Crystal record: PtBiAs (P213)

PtBiAs was built from PtSbAs (P213; itself a constructed crystal) by replacing Sb by Bi.

VASP relaxed the cell in r2SCAN, with PBE PAW potentials (As, Pt, Bi_d), a 450 eV cutoff, Gaussian smearing of 0.1 eV. That geometry also served for the hybrid HSE06 (VASP). A copy was also relaxed with PBEsol (VASP) and the machine-learned potential SevenNet-l3i5.

Computing times, on virtual CPUs of a shared Intel Xeon server
Method | k-points | One run
r2SCAN (VASP) | 5×5×5 | 3.8 min on 1 CPU
PBEsol (VASP) | 5×5×5 | 95 s on 1 CPU
TPSS (VASP) | 5×5×5 | 3.4 min on 1 CPU
MN15-L (VASP) | 5×5×5 | 16 min on 2 CPUs
sX-LDA (VASP) | 3×3×3 | 6.3 min on 16 CPUs
HSE06 (VASP) | 6×6×6 | 18 min on 16 CPUs
SevenNet-l3i5 | n/a | under 1 s on 1 CPU
One run is the wall time to compute the 12-atom cell from scratch, at fixed geometry with those k-points, plus any analysis of its bands, orbitals and charges, which differs between methods. HSE06 (VASP) takes its exact exchange from every second k-point along each axis.

Optical values are for the mean permittivity over polarisations, from direct transitions, broadened by 0.1 eV or more, and lack excitons, local fields and phonons. They have a k-mesh of their own (8×8×8), which can leave them a few per cent off. Free electrons have Gaussian fillings of 0.2 eV here, and an assumed damping of 0.1 eV. In tests on known metals, the reflectance of orange or red light was typically 5 points off, but up to 30 in coloured ones such as copper and gold. In tests on known crystals, the index and extinction at 193 nm were typically 0.1 off, and at times 0.6. HSE06 tends to make a metal's bands too wide and its moments too large, so a GGA is often nearer to measurement. The density of states is a broadened average over interpolated bands, and can be 20% or more from the value at the Fermi level itself.

Formation energy (eV/atom): r2SCAN gives −0.383, PBEsol gives −0.350, SevenNet-l3i5 gives −0.321
Volume per atom (Å³): r2SCAN gives 21.77, PBEsol gives 21.37, SevenNet-l3i5 gives 22.37
Reflectance at 589 nm (%): r2SCAN gives 59.3, PBEsol gives 59.9
Refractive index at 589 nm: r2SCAN gives 4.43, PBEsol gives 4.21
Extinction coefficient at 193 nm: r2SCAN gives 2.27, PBEsol gives 2.27
Bulk modulus (GPa): SevenNet-l3i5 gives 95
Density of states within 0.4 eV of E_F (states/eV per atom): r2SCAN gives 0.22, HSE06 gives 0.15, PBEsol gives 0.26

It has no band gap in r2SCAN, and the states at the Fermi level are mainly Bi p, Pt d and As p. It has none in HSE06 either.

At 0 K, SevenNet-l3i5 finds no imaginary vibration at the zone centre.

Cubic, P213 (No. 198), with a = 6.393 Å
As 4a (0.122, 0.878, 0.378)
Bi 4a (0.376, 0.376, 0.376)
Pt 4a (0.020, 0.020, 0.020)